Relaxed surfaces of ZrTa2C2 (R-3m)

Miller indices refer to the conventional cell with roughly a = 3.2 Å, c = 22.6 Å. A slab's termination, or an adsorbate's site, needn't be the most stable one. Unless it was free, the lattice is the bulk crystal's, which may come from another functional.

A (01-15) slab (12 C, 12 Ta and 6 Zr atoms), relaxed in r2SCAN:
30
Lattice="3.1912 0 0 1.5956 8.9358 0 0 0 27.3068" pbc="T T F"
C 3.189 4.99 7.619
C 3.19 1.502 7.713
Zr 1.594 3.256 7.737
Ta 1.593 6.389 7.696
Ta 1.595 0.107 8.04
Ta 3.189 4.982 9.895
C 1.594 3.512 10.016
C 1.595 0.096 10.148
Zr 3.19 1.833 10.123
Ta 1.596 7.53 10.348
Ta 1.594 3.573 12.229
C 3.19 2.099 12.421
Zr 1.595 0.385 12.469
C 1.596 7.6 12.513
Ta 3.193 6.124 12.713
Ta 3.19 2.163 14.594
C 1.595 0.688 14.794
Zr 1.596 7.902 14.837
C 3.192 6.189 14.886
Ta 1.597 4.714 15.078
Ta 1.595 0.757 16.959
Zr 3.192 6.455 17.184
C 1.596 8.191 17.159
C 1.597 4.776 17.291
Ta 3.194 3.305 17.412
Ta 1.596 8.181 19.267
Ta 1.598 1.899 19.611
Zr 1.597 5.031 19.57
C 3.192 6.786 19.594
C 3.193 3.298 19.688

A (01-18) slab (12 C, 12 Ta and 6 Zr atoms), relaxed in r2SCAN:
30
Lattice="3.1912 0 0 0 10.6276 0 0 0 25.9225" pbc="T T F"
C 1.596 5.064 7.61
Ta 0 3.675 7.657
Zr 0 6.824 8.007
C 1.596 8.534 8.241
Ta 0 9.889 8.621
Ta 1.596 1.677 9.512
C 0 3.197 9.644
Zr 1.596 4.903 10.013
C 0 6.565 10.277
Ta 1.596 8.016 10.482
Ta 0 10.403 11.496
C 1.596 1.266 11.614
Zr 0 2.956 11.962
C 1.596 4.642 12.311
Ta 0 6.127 12.443
Ta 1.596 8.507 13.479
C 0 9.992 13.611
Zr 1.596 1.051 13.96
C 0 2.74 14.309
Ta 1.596 4.231 14.426
Ta 0 6.619 15.44
C 1.596 8.069 15.646
Zr 0 9.731 15.91
C 1.596 0.81 16.279
Ta 0 2.329 16.411
Ta 1.596 4.745 17.302
C 0 6.101 17.682
Zr 1.596 7.81 17.915
Ta 1.596 0.332 18.266
C 0 9.57 18.313

A (0001) slab (4 C, 4 Ta and 2 Zr atoms), relaxed in r2SCAN:
10
Lattice="3.1912 0 0 -1.5956 2.7637 0 0 0 27.8792" pbc="T T F"
Ta 0 0 7.561
C 1.596 0.921 8.613
Zr 0 1.842 10.12
C 0 0 11.571
Ta 1.596 0.921 12.71
Ta 0 1.842 15.17
C 0 0 16.308
Zr 1.596 0.921 17.759
C 0 1.842 19.266
Ta 0 0 20.318

A (0 1 -1 11) slab (14 C, 14 Ta and 7 Zr atoms), relaxed in r2SCAN:
35
Lattice="3.1912 0 0 1.5956 12.7011 0 0 0 26.9417" pbc="T T F"
Ta 3.191 3.127 7.657
C 1.596 4.493 7.833
Zr 3.191 6.141 8.506
C 1.596 7.776 9.022
Ta 1.596 0.833 9.242
C 3.191 2.236 9.541
Ta 3.191 9.06 9.589
Zr 1.596 3.9 10.172
C 3.191 5.511 10.706
Ta 1.596 11.299 10.848
Ta 1.596 6.905 11.136
C 1.596 0.05 11.178
Zr 3.191 1.679 11.822
C 1.596 3.284 12.415
Ta 3.191 9.103 12.504
Ta 3.191 4.724 12.767
C 1.596 10.563 12.857
Zr 3.191 12.172 13.471
C 3.191 1.08 14.084
Ta 1.596 6.92 14.175
Ta 1.596 2.541 14.437
C 3.191 8.36 14.527
Zr 1.596 9.964 15.12
Ta 3.191 4.739 15.806
C 3.191 11.594 15.764
Ta 3.191 0.345 16.093
C 1.596 6.133 16.235
Zr 3.191 7.744 16.769
Ta 1.596 2.583 17.353
C 1.596 9.408 17.401
Ta 3.191 10.811 17.7
C 3.191 3.868 17.92
Zr 1.596 5.503 18.436
C 3.191 7.151 19.108
Ta 1.596 8.516 19.285
